Relaxed structures from a DFT study of interstitial H in amorphous In-Ga-Zn oxide (In:Ga:Zn = 2:1:1)

They can include metastable forms and reference structures, such as a clean host or a free molecule. Learned potentials proposed many of the starting structures, and made any amorphous part.

A periodic cell (Ga18HIn36O99Zn18, charge +1), relaxed in r2SCAN:
172
Lattice="13.0108 0 0 0 13.0108 0 0 0 13.0108" pbc="T T T"
O 7.336 3.319 0.097
In 12.246 0.609 0.187
Zn 8.07 5.14 0.217
Zn 5.219 6.35 0.249
O 8.958 6.918 0.198
O 5.739 10.491 0.236
O 11.666 6.871 0.4
H 8.627 12.89 0.545
Zn 4.208 3.259 0.584
Zn 10.666 11.05 0.678
O 5.359 1.349 0.837
O 12.842 4.103 0.766
In 1.304 10.696 0.806
Ga 7.124 1.759 1.014
Ga 0.197 5.892 1.124
O 6.484 7.573 1.124
O 4.511 4.97 1.328
O 3.194 9.783 1.308
O 9.612 4.745 1.413
Zn 2.413 7.868 1.41
Zn 11.076 3.431 1.476
O 0.533 8.779 1.494
O 2.905 2.418 1.731
Zn 1.019 2.768 1.662
In 3.454 0.43 1.918
O 12.368 11.167 1.878
In 10.228 6.825 2.037
O 12.873 1.107 2.059
Zn 6.095 10.889 2.068
O 1.709 6.237 2.197
O 9.82 11.948 2.216
O 8.259 1.782 2.426
O 10.264 8.988 2.52
O 1.929 11.912 2.523
Zn 12.196 9.38 2.787
O 12.095 6.023 2.883
O 4.744 12.105 2.95
Ga 0.152 12.515 2.855
In 8.608 3.821 2.966
Zn 9.474 0.541 3.139
O 6.505 3.902 3.137
Ga 4.926 4.865 3.093
In 6.924 7.659 3.125
O 5.415 9.372 3.26
Ga 9.366 10.452 3.282
O 7.575 10.874 3.32
O 10.647 3.105 3.423
O 8.58 6.34 3.444
In 3.396 10.356 3.357
O 0.936 3.428 3.521
O 5.305 6.547 3.819
O 2.714 8.312 3.834
In 0.867 6.981 3.91
O 2.965 1.009 4.204
In 12.204 4.313 4.25
Ga 2.473 2.832 4.276
O 3.884 4.056 4.377
O 12.912 8.723 4.514
O 12.969 12.399 4.631
Ga 4.138 7.652 4.741
Ga 6.438 10.023 4.71
Zn 6.534 3.104 4.862
O 7.747 8.712 4.973
In 4.734 12.956 5
O 9.654 0.599 5.126
O 8.526 3.886 5.119
O 9.984 10.644 5.059
O 6.41 1.231 5.23
Ga 8.829 5.816 5.229
Zn 1.805 12.715 5.238
O 3.272 11.289 5.306
O 10.607 5.845 5.541
O 0.325 5.692 5.586
O 6.228 11.51 5.749
In 10.074 2.599 5.821
O 5.112 8.928 5.769
In 11.357 12.044 5.817
O 12.01 3.151 6.045
In 7.824 12.849 5.952
O 2.228 3.043 6.167
Ga 0.452 9.103 6.202
O 3.976 6.57 6.286
O 7.589 6.221 6.465
O 5.829 3.733 6.556
In 3.806 4.473 6.592
In 8.922 9.465 6.577
Ga 11.87 6.365 6.72
O 2.19 8.959 6.794
O 1.24 0.072 7.018
O 4.2 0.499 7.025
O 12.497 10.512 6.965
In 5.945 7.409 7.095
In 3.939 10.22 7.095
In 0.589 4.011 7.197
O 12.859 7.762 7.388
O 8.742 11.475 7.415
O 11.237 0.142 7.61
In 5.531 1.926 7.624
O 10.154 8.248 7.714
In 2.506 1.471 7.828
O 9.191 2.929 7.77
O 7.235 0.692 7.875
In 7.299 4.659 7.887
O 2.273 5.279 8.031
In 2.77 7.325 8.007
O 7.393 8.674 8.086
O 12.009 5.184 8.209
In 0.774 11.587 8.296
O 3.849 3.03 8.439
O 4.593 8.514 8.424
O 5.76 5.899 8.582
O 5.427 11.009 8.612
Ga 10.013 12.216 8.594
O 0.919 2.542 8.677
Zn 12.405 1.33 8.826
In 11.819 8.959 8.799
O 2.739 10.904 8.824
Zn 8.769 7.387 8.851
Zn 7.13 12.021 8.852
Ga 8.239 1.871 9.014
O 6.628 2.97 9.141
O 8.813 5.489 9.093
In 10.322 4.068 9.284
Ga 6.168 9.373 9.379
O 10.75 10.794 9.507
O 9.049 0.281 9.74
O 0.342 10.082 9.721
Ga 4.199 11.762 9.848
In 2.853 4.147 9.87
Zn 12.828 5.917 9.929
O 0.153 12.84 9.874
O 3.285 0.417 9.998
O 2.176 7.83 9.969
O 11.339 2.355 10.096
O 7.605 10.645 10.168
Ga 2.132 9.671 10.305
Zn 5.535 6.551 10.358
O 12 7.605 10.472
O 8.638 2.829 10.628
O 1.024 4.631 10.681
O 9.045 8.027 10.722
O 5.775 12.682 10.762
O 3.816 5.696 10.872
O 6.056 8.368 10.94
O 11.194 4.956 10.999
In 9.549 10.028 11.003
Zn 12.236 11.363 11.026
O 3.808 10.366 11.077
In 6.59 3.638 11.166
In 1.658 0.297 11.328
In 9.845 1.346 11.454
Ga 2.616 6.89 11.547
O 4.538 3.029 11.6
In 12.57 3.446 11.661
In 10.388 6.705 11.677
In 4.587 0.972 11.839
O 6.598 5.641 11.858
In 7.015 11.556 12.017
O 1.563 9.497 12.068
O 11.33 9.889 12.22
O 10.723 12.549 12.169
O 0.74 1.864 12.284
In 12.844 8.384 12.409
In 7.519 8.276 12.474
O 0.451 12.035 12.474
O 1.15 6.68 12.598
Ga 4.197 9.597 12.727
O 3.819 7.729 12.782
O 8.485 10.214 12.792
O 10.97 2.288 12.938
O 3.132 12.931 12.864
O 7.984 0.304 12.952

A periodic cell (Ga18HIn36O99Zn18, charge +1), relaxed in HSE06:
172
Lattice="13.0108 0 0 0 13.0108 0 0 0 13.0108" pbc="T T T"
O 7.373 3.293 0.128
In 12.269 0.648 0.167
Zn 8.056 5.133 0.248
Zn 5.199 6.352 0.235
O 8.957 6.894 0.214
O 5.713 10.459 0.224
O 11.67 6.879 0.407
Zn 4.269 3.239 0.644
H 8.599 12.858 0.569
O 12.868 4.113 0.741
Zn 10.629 11.082 0.687
In 1.311 10.727 0.777
O 5.367 1.333 0.876
Ga 7.134 1.728 1.026
Ga 0.205 5.901 1.107
O 6.447 7.595 1.077
O 3.185 9.807 1.292
Zn 11.092 3.458 1.449
O 4.564 4.968 1.35
Zn 2.392 7.896 1.372
O 9.605 4.747 1.46
O 0.546 8.836 1.451
Zn 1.046 2.777 1.648
O 2.935 2.412 1.799
In 3.484 0.419 1.93
O 12.317 11.211 1.885
O 12.894 1.115 2.034
In 10.254 6.801 2.059
Zn 5.971 10.706 2.092
O 1.697 6.277 2.175
O 9.63 11.851 2.264
O 8.265 1.732 2.441
O 10.378 8.912 2.537
O 1.911 11.908 2.531
Zn 12.253 9.396 2.781
O 12.117 5.996 2.875
O 4.76 12.079 2.94
Ga 0.139 12.534 2.851
In 8.646 3.748 2.973
In 7.014 7.783 3.033
O 7.584 9.938 3.022
Ga 5.024 4.937 3.103
Zn 9.459 0.484 3.183
O 6.565 3.925 3.165
Ga 9.38 10.291 3.267
O 10.688 3.082 3.396
O 5.202 9.352 3.387
In 3.3 10.374 3.385
O 0.98 3.439 3.503
O 8.604 6.457 3.462
O 5.404 6.633 3.784
In 0.885 6.977 3.911
O 2.673 8.309 3.869
O 3.012 1.009 4.203
Ga 2.553 2.849 4.191
In 12.24 4.288 4.206
O 3.936 4.102 4.339
O 12.936 8.72 4.509
O 12.943 12.43 4.625
Ga 4.191 7.721 4.675
Ga 6.363 9.901 4.779
Zn 6.565 3.133 4.895
In 4.774 12.957 4.987
O 8.569 3.888 5.098
O 9.884 10.659 5.05
O 9.667 0.62 5.154
Ga 8.812 5.84 5.214
Zn 1.805 12.733 5.225
O 6.426 1.262 5.281
O 7.6 8.639 5.307
O 3.28 11.318 5.326
O 10.585 5.861 5.539
O 6.405 11.571 5.45
O 0.326 5.687 5.561
In 10.1 2.624 5.824
In 11.336 12.013 5.801
O 5.029 8.994 5.852
O 12.028 3.171 6.007
In 7.853 12.922 6.029
O 2.274 3.078 6.107
O 4.03 6.606 6.231
Ga 0.424 9.088 6.21
In 3.829 4.521 6.52
O 7.571 6.162 6.468
O 5.815 3.749 6.577
Ga 11.87 6.335 6.687
In 8.873 9.525 6.673
O 2.14 8.95 6.846
O 12.495 10.527 6.937
O 1.272 0.067 7.018
O 4.228 0.528 7.002
In 0.613 4.024 7.132
In 6.003 7.468 7.051
In 3.845 10.224 7.14
O 12.77 7.768 7.364
O 8.735 11.524 7.448
O 11.271 0.097 7.604
In 5.526 1.958 7.643
In 2.515 1.516 7.726
O 9.252 2.89 7.777
O 10.104 8.339 7.799
O 7.208 0.709 7.932
In 7.246 4.705 7.931
O 2.302 5.301 7.959
In 2.848 7.325 7.99
O 12.021 5.169 8.18
O 7.371 8.67 8.176
In 0.736 11.611 8.289
O 3.833 3.024 8.445
O 4.579 8.534 8.434
O 0.931 2.561 8.596
O 5.74 5.975 8.562
O 5.409 11.023 8.615
Ga 10.03 12.233 8.612
Zn 12.426 1.348 8.819
In 11.804 8.961 8.814
O 2.703 10.932 8.84
Zn 8.757 7.388 8.894
Zn 7.101 12.059 8.949
Ga 8.252 1.896 9.019
O 6.644 3.008 9.144
O 8.819 5.479 9.079
In 10.337 4.083 9.257
Ga 6.125 9.371 9.404
O 10.743 10.816 9.54
O 9.076 0.309 9.744
O 0.323 10.088 9.688
In 2.809 4.186 9.784
Zn 12.798 5.935 9.902
O 2.17 7.824 9.938
Ga 4.189 11.757 9.867
O 0.157 12.854 9.878
O 3.311 0.405 10.055
O 11.352 2.38 10.08
O 7.596 10.647 10.2
Ga 2.108 9.662 10.279
Zn 5.524 6.54 10.366
O 11.982 7.618 10.484
O 8.63 2.816 10.645
O 1.006 4.642 10.632
O 3.782 5.676 10.844
O 9.05 8.014 10.766
O 5.779 12.653 10.803
O 11.186 4.968 10.982
O 6.044 8.362 10.963
In 9.541 10.014 11.001
Zn 12.24 11.36 11.034
O 3.79 10.346 11.061
In 6.611 3.607 11.203
In 1.668 0.308 11.324
In 9.878 1.37 11.438
Ga 2.591 6.881 11.516
In 12.578 3.469 11.64
O 4.619 2.985 11.668
In 10.394 6.698 11.705
In 4.596 0.947 11.869
O 6.589 5.607 11.852
O 1.525 9.526 12.035
In 7.01 11.521 12.054
O 0.748 1.883 12.246
O 11.322 9.914 12.218
O 10.715 12.597 12.229
In 12.828 8.404 12.407
In 7.53 8.259 12.468
O 0.453 12.064 12.471
O 1.128 6.696 12.57
Ga 4.179 9.575 12.702
O 3.779 7.721 12.76
O 8.489 10.188 12.783
O 10.998 2.323 12.905
O 3.118 12.955 12.895
O 7.947 0.26 12.987

A periodic cell (Ga18HIn36O99Zn18, charge +1), relaxed in r2SCAN:
172
Lattice="13.0108 0 0 0 13.0108 0 0 0 13.0108" pbc="T T T"
O 7.282 3.335 0.07
Zn 5.139 6.309 0.087
Zn 8.097 5.076 0.207
O 8.978 6.834 0.19
O 5.683 10.703 0.29
O 11.67 6.844 0.438
O 10.44 1.764 0.451
Zn 4.202 3.214 0.539
O 5.319 1.313 0.742
O 12.745 4.057 0.679
In 11.525 12.761 0.708
Ga 7.13 1.633 0.753
O 6.393 7.579 0.926
Zn 10.011 10.229 0.932
In 1.312 10.774 0.857
H 9.649 1.589 1.018
Ga 0.188 5.83 1.141
O 4.519 4.942 1.243
O 3.203 9.793 1.334
Zn 1.044 2.578 1.389
O 9.614 4.614 1.445
Zn 2.379 7.871 1.363
Zn 11.17 3.305 1.544
O 0.523 8.828 1.554
O 12.844 1.028 1.811
O 2.957 2.412 1.803
O 9.964 11.953 1.832
In 3.564 0.43 1.9
In 10.235 6.672 2.036
Zn 6.264 11.035 2.098
O 12.515 11.254 2.11
O 8.263 1.588 2.219
O 1.703 6.23 2.217
O 10.216 8.995 2.53
O 2.054 11.975 2.545
In 8.591 3.571 2.916
O 12.105 5.957 2.876
In 6.842 7.596 2.894
Zn 12.233 9.495 2.873
Ga 0.343 12.698 2.923
Ga 4.911 4.828 3.011
O 4.834 12.106 2.995
Zn 8.941 12.989 3.049
O 6.513 3.893 3.108
O 5.736 9.436 3.176
In 3.448 10.393 3.349
O 0.902 3.309 3.364
O 8.552 6.479 3.398
O 7.843 11.278 3.367
O 10.658 3.08 3.476
O 5.266 6.541 3.708
Ga 9.249 10.069 3.727
O 2.784 8.36 3.81
In 0.85 6.999 3.898
O 3.008 1.015 4.227
Ga 2.462 2.828 4.168
In 12.28 4.255 4.24
O 3.869 4.065 4.318
O 12.912 8.717 4.545
Ga 4.134 7.591 4.731
O 0.055 12.659 4.688
Zn 6.496 3.134 4.848
Ga 6.457 10.015 4.782
O 8.05 9.026 4.873
In 4.744 12.983 5.032
O 9.614 0.513 5.063
O 8.518 3.875 5.058
Ga 8.823 5.797 5.137
O 6.422 1.247 5.203
O 10.255 10.541 5.188
O 3.309 11.283 5.323
Zn 1.889 12.801 5.357
O 10.59 5.9 5.486
O 0.317 5.7 5.571
In 10.095 2.541 5.707
O 5.209 8.868 5.693
O 6.216 11.51 5.759
In 11.451 12.137 5.802
O 12.014 3.143 6.039
In 7.813 12.861 5.978
O 2.198 3.058 6.114
Ga 0.479 9.113 6.227
O 3.999 6.548 6.263
O 7.575 6.242 6.368
O 5.808 3.755 6.537
In 3.765 4.451 6.542
Ga 11.834 6.386 6.707
O 2.238 8.913 6.736
In 9.033 9.506 6.748
O 12.589 10.558 6.966
O 1.26 0.108 7.112
O 4.178 0.518 7.056
In 5.946 7.374 7.111
In 3.953 10.2 7.087
In 0.594 4.008 7.19
O 12.887 7.758 7.403
O 8.737 11.495 7.394
O 11.272 0.166 7.635
In 5.515 1.957 7.613
O 9.256 2.937 7.721
O 10.219 8.144 7.731
In 7.35 4.669 7.818
O 7.199 0.719 7.855
In 2.499 1.454 8.007
O 2.321 5.274 8.029
In 2.762 7.318 8.005
O 7.428 8.67 8.073
O 12.006 5.189 8.187
O 4.601 8.499 8.367
In 0.777 11.618 8.369
O 3.845 3.024 8.458
O 5.787 5.862 8.559
O 5.407 11.004 8.592
Ga 10.02 12.211 8.558
O 0.87 2.599 8.74
In 11.844 8.95 8.832
O 2.719 10.845 8.821
Zn 12.378 1.351 8.905
Ga 8.268 1.904 8.945
Zn 8.803 7.381 8.901
Zn 7.037 12.152 8.979
O 6.668 2.999 9.097
O 8.832 5.483 9.065
Ga 6.208 9.43 9.347
In 10.317 4.034 9.358
O 10.697 10.715 9.398
O 9.028 0.307 9.629
Zn 12.843 5.99 9.827
O 0.305 10.126 9.797
Ga 4.127 11.743 9.845
In 2.956 4.162 9.927
O 0.151 12.88 9.938
O 3.117 0.375 10.039
O 2.154 7.846 9.973
O 7.598 10.71 10.203
O 11.395 2.337 10.322
Zn 5.549 6.569 10.298
Ga 2.111 9.677 10.364
O 12.053 7.635 10.507
O 8.718 2.861 10.573
O 1.154 4.871 10.65
O 9.114 8.1 10.725
O 5.665 12.666 10.665
O 3.875 5.736 10.938
O 6.058 8.375 10.851
O 11.272 4.98 10.985
Zn 12.218 11.41 11.037
In 6.622 3.645 11.116
In 9.569 10.205 11.065
O 3.795 10.348 11.096
In 1.471 0.389 11.535
In 9.723 1.211 11.463
O 4.538 3.032 11.524
In 12.797 3.532 11.537
Ga 2.569 6.873 11.532
In 10.452 6.742 11.676
In 4.471 0.955 11.758
O 6.655 5.662 11.775
O 10.57 12.323 11.808
In 7.01 11.664 12.043
O 1.502 9.581 12.115
O 1.216 2.266 12.264
In 7.547 8.134 12.308
O 11.19 9.745 12.406
O 7.868 0.485 12.502
In 12.833 8.419 12.505
O 0.24 12.087 12.605
O 1.17 6.727 12.688
O 3.778 7.778 12.751
Ga 4.233 9.643 12.77
O 8.36 10.081 12.818
O 3.064 12.894 12.883

A periodic cell (Ga18HIn36O99Zn18, charge +1), relaxed in HSE06:
172
Lattice="13.0108 0 0 0 13.0108 0 0 0 13.0108" pbc="T T T"
O 7.307 3.307 0.069
Zn 5.127 6.29 0.082
Zn 8.075 5.073 0.212
O 8.98 6.824 0.178
O 5.7 10.681 0.289
O 10.434 1.786 0.433
O 11.659 6.862 0.444
Zn 4.226 3.188 0.549
O 12.729 4.074 0.66
In 11.55 12.789 0.691
O 5.344 1.266 0.772
Ga 7.146 1.612 0.755
O 6.413 7.532 0.903
Zn 10.012 10.259 0.936
In 1.297 10.766 0.863
H 9.662 1.588 1.008
Ga 0.178 5.841 1.121
O 4.532 4.921 1.247
O 3.196 9.822 1.34
Zn 1.043 2.561 1.372
Zn 2.373 7.899 1.39
Zn 11.14 3.339 1.513
O 9.578 4.632 1.476
O 0.514 8.833 1.538
O 12.844 1.018 1.821
O 2.966 2.38 1.796
O 9.991 11.998 1.789
In 3.575 0.413 1.906
In 10.22 6.671 2.035
Zn 6.262 11.021 2.113
O 12.523 11.253 2.116
O 8.269 1.58 2.223
O 1.673 6.255 2.212
O 10.214 9.017 2.542
O 2.048 11.98 2.548
In 8.6 3.542 2.929
O 12.085 5.942 2.867
In 6.83 7.575 2.865
Zn 12.226 9.495 2.869
Ga 0.335 12.691 2.932
Ga 4.931 4.829 3.008
O 4.818 12.078 3.012
Zn 8.962 12.977 3.045
O 6.542 3.924 3.129
O 5.803 9.408 3.181
O 0.926 3.305 3.336
O 7.882 11.267 3.345
O 8.553 6.538 3.409
In 3.412 10.421 3.366
O 10.666 3.08 3.459
O 5.249 6.553 3.682
O 2.801 8.393 3.794
Ga 9.255 10.053 3.769
In 0.804 6.984 3.885
Ga 2.483 2.826 4.145
O 3.029 1.016 4.237
In 12.304 4.217 4.198
O 3.891 4.053 4.298
O 12.937 8.716 4.535
Ga 4.139 7.611 4.715
O 0.058 12.674 4.698
Ga 6.469 10.012 4.794
Zn 6.495 3.139 4.861
O 8.069 9.062 4.943
O 9.606 0.535 5.09
O 8.537 3.884 5.054
Ga 8.808 5.815 5.138
In 4.752 12.984 5.05
O 6.419 1.251 5.199
O 10.263 10.57 5.212
O 3.321 11.291 5.346
Zn 1.895 12.834 5.376
O 0.304 5.683 5.534
O 10.558 5.962 5.505
In 10.096 2.553 5.707
O 5.202 8.884 5.691
O 6.245 11.53 5.732
In 11.473 12.135 5.818
O 12.01 3.153 6.001
In 7.813 12.891 5.994
O 2.198 3.103 6.074
O 4.001 6.558 6.238
Ga 0.469 9.099 6.229
O 7.523 6.226 6.343
O 5.781 3.762 6.545
In 3.752 4.467 6.5
Ga 11.858 6.343 6.681
O 2.223 8.902 6.748
In 9.027 9.549 6.783
O 12.615 10.56 6.962
O 1.3 0.098 7.145
O 4.188 0.551 7.064
In 5.938 7.394 7.1
In 3.93 10.193 7.097
In 0.591 3.964 7.163
O 12.839 7.755 7.384
O 8.725 11.522 7.417
In 5.504 1.985 7.632
O 11.298 0.13 7.652
O 9.303 2.9 7.725
In 7.301 4.702 7.827
O 10.189 8.223 7.788
O 7.178 0.736 7.864
O 2.325 5.295 7.995
In 2.784 7.326 8.001
In 2.525 1.41 8.091
O 7.41 8.667 8.074
O 12.021 5.157 8.16
O 4.59 8.506 8.351
In 0.777 11.608 8.374
O 3.823 3.023 8.481
O 5.759 5.896 8.55
O 5.402 10.993 8.601
Ga 10.024 12.214 8.575
O 0.883 2.581 8.706
In 11.845 8.95 8.839
O 2.717 10.841 8.832
Zn 12.39 1.341 8.932
Ga 8.272 1.909 8.93
Zn 8.8 7.383 8.904
O 8.832 5.475 9.008
Zn 7.039 12.146 8.976
O 6.68 3.026 9.086
In 10.301 4.027 9.346
Ga 6.213 9.424 9.35
O 10.704 10.727 9.423
O 9.022 0.312 9.625
Zn 12.808 5.977 9.813
O 0.305 10.116 9.787
In 2.909 4.227 9.855
Ga 4.131 11.724 9.861
O 0.188 12.873 9.947
O 2.176 7.847 9.969
O 3.13 0.36 10.06
O 7.606 10.7 10.208
O 11.388 2.352 10.312
Zn 5.54 6.549 10.311
Ga 2.104 9.672 10.365
O 12.044 7.633 10.507
O 8.71 2.847 10.565
O 1.11 4.833 10.614
O 9.113 8.082 10.737
O 5.663 12.636 10.686
O 6.072 8.36 10.845
O 3.841 5.726 10.944
O 11.24 4.983 10.968
Zn 12.219 11.417 11.041
In 6.63 3.607 11.127
In 9.573 10.173 11.058
O 3.784 10.341 11.108
In 9.71 1.207 11.459
In 12.772 3.528 11.533
Ga 2.571 6.902 11.547
In 1.486 0.383 11.554
O 4.601 2.979 11.563
In 10.457 6.741 11.684
In 4.502 0.927 11.784
O 6.638 5.62 11.761
O 10.598 12.361 11.808
In 7.02 11.643 12.043
O 1.492 9.575 12.114
O 1.145 2.236 12.275
In 7.552 8.131 12.306
O 11.192 9.755 12.396
O 7.866 0.462 12.498
In 12.826 8.423 12.499
O 0.259 12.081 12.612
O 1.146 6.721 12.659
O 3.77 7.785 12.771
Ga 4.224 9.655 12.784
O 8.371 10.068 12.803
O 3.076 12.905 12.888

A periodic cell (Ga18HIn36O99Zn18, charge -1), relaxed in r2SCAN:
172
Lattice="13.0108 0 0 0 13.0108 0 0 0 13.0108" pbc="T T T"
In 12.286 0.504 0.19
O 7.318 3.372 0.163
Zn 5.185 6.368 0.226
O 5.744 10.467 0.206
Zn 8.061 5.158 0.279
O 8.932 6.913 0.282
O 11.659 6.871 0.46
Zn 4.354 3.249 0.634
O 12.857 4.081 0.721
Zn 10.479 11.115 0.659
O 5.383 1.361 0.833
In 1.261 10.812 0.77
Ga 7.207 1.67 0.871
Ga 0.196 5.858 1.083
O 6.413 7.61 1.115
O 3.157 9.878 1.297
O 9.66 4.699 1.439
O 4.578 4.981 1.359
Zn 11.13 3.33 1.477
Zn 2.364 8.005 1.508
Zn 1.1 2.824 1.623
O 0.458 8.984 1.576
O 12.305 11.64 1.578
O 2.975 2.453 1.749
In 3.493 0.448 1.891
O 12.936 1.278 1.996
O 1.698 6.299 2.118
In 10.282 6.749 2.119
Zn 5.963 10.658 2.087
O 9.623 11.746 2.334
O 8.256 1.71 2.367
O 10.373 8.835 2.644
O 1.873 11.969 2.552
In 8.642 3.715 2.945
O 12.142 5.9 2.9
O 4.768 12.084 2.911
Ga 0.106 12.693 2.868
Zn 12.23 9.467 3.005
Zn 9.37 0.413 3.114
Ga 5.016 4.925 3.123
In 7.037 7.717 3.073
O 7.556 9.867 3.053
O 6.56 3.925 3.194
Ga 9.366 10.22 3.341
O 10.68 3.025 3.421
O 5.141 9.354 3.383
In 3.267 10.421 3.388
O 1.038 3.533 3.503
O 8.611 6.355 3.494
O 5.391 6.622 3.817
O 2.644 8.283 3.82
In 0.905 6.813 3.936
H 11.868 10.767 4.003
O 3.057 1.048 4.177
Ga 2.553 2.869 4.251
In 12.231 4.206 4.263
O 3.929 4.127 4.38
O 12.889 8.449 4.619
O 12.952 12.895 4.643
Ga 4.153 7.718 4.678
Ga 6.327 9.857 4.772
Zn 6.593 3.084 4.896
In 4.784 12.95 4.971
O 9.64 0.561 5.085
O 8.576 3.82 5.099
O 9.597 10.686 5.155
Zn 1.812 12.838 5.211
O 6.465 1.214 5.272
Ga 8.839 5.744 5.25
O 7.497 8.53 5.347
O 3.242 11.34 5.322
O 6.356 11.515 5.477
O 0.347 5.588 5.647
O 10.621 5.786 5.561
In 11.394 11.886 5.603
In 10.105 2.512 5.825
O 4.975 8.985 5.858
In 7.889 12.803 6.008
O 12.031 3.092 6.071
O 2.287 3.031 6.158
O 4.014 6.586 6.243
Ga 0.437 8.976 6.247
O 7.628 6.124 6.523
O 5.841 3.716 6.573
In 3.84 4.489 6.598
Ga 11.884 6.28 6.744
In 8.801 9.453 6.732
O 2.161 8.915 6.858
O 12.505 10.458 6.874
O 1.329 0.024 7.03
O 4.244 0.475 7.005
In 5.999 7.433 7.041
In 3.835 10.238 7.146
In 0.626 3.97 7.216
O 11.248 0.019 7.476
O 12.813 7.69 7.462
O 8.636 11.446 7.548
In 5.552 1.91 7.629
O 9.208 2.903 7.767
O 10.094 8.234 7.797
O 7.236 0.676 7.908
In 2.549 1.438 7.853
In 7.274 4.643 7.951
O 2.327 5.263 8.046
In 2.851 7.297 8.041
O 12.016 5.126 8.249
O 7.36 8.623 8.227
In 0.696 11.56 8.244
O 3.868 3.015 8.466
O 4.594 8.499 8.458
O 5.72 5.914 8.566
O 5.407 10.996 8.602
Ga 10.038 12.197 8.552
O 0.922 2.483 8.653
Zn 12.354 1.316 8.755
Zn 8.743 7.342 8.947
In 11.778 8.891 8.856
O 2.686 10.921 8.852
Ga 8.274 1.855 9.026
Zn 7.114 12.032 8.953
O 6.644 2.947 9.163
O 8.783 5.451 9.187
In 10.316 4.038 9.322
Ga 6.105 9.365 9.441
O 10.726 10.758 9.489
O 9.105 0.277 9.713
O 0.301 10.061 9.696
O 0.1 12.838 9.789
O 3.298 0.441 9.943
In 2.889 4.151 9.906
Ga 4.184 11.753 9.856
Zn 12.816 5.891 9.998
O 2.163 7.833 9.974
O 11.334 2.331 10.062
Ga 2.069 9.671 10.324
O 7.558 10.641 10.262
Zn 5.526 6.547 10.359
O 11.963 7.575 10.53
O 8.667 2.833 10.636
O 1.016 4.563 10.665
O 9.02 8.017 10.805
O 5.718 12.625 10.752
O 3.79 5.729 10.921
O 11.181 4.94 11.047
O 6.005 8.359 11
In 9.521 10.037 11.011
Zn 12.18 11.371 10.988
O 3.754 10.362 11.076
In 1.653 0.343 11.21
In 6.656 3.638 11.191
In 9.699 1.249 11.577
O 4.59 3.04 11.605
In 12.533 3.364 11.63
Ga 2.577 6.936 11.581
In 4.613 0.98 11.831
In 10.367 6.682 11.75
O 6.592 5.648 11.85
O 1.534 9.46 12.097
In 7.07 11.658 12.11
O 10.728 12.489 12.123
O 11.288 9.886 12.236
O 0.747 1.832 12.251
O 0.525 12.014 12.279
O 1.059 6.678 12.542
In 7.506 8.314 12.516
In 12.787 8.424 12.491
O 7.902 0.494 12.619
Ga 4.171 9.606 12.718
O 3.761 7.753 12.834
O 8.513 10.233 12.839
O 3.119 12.976 12.839
O 10.985 2.205 12.927
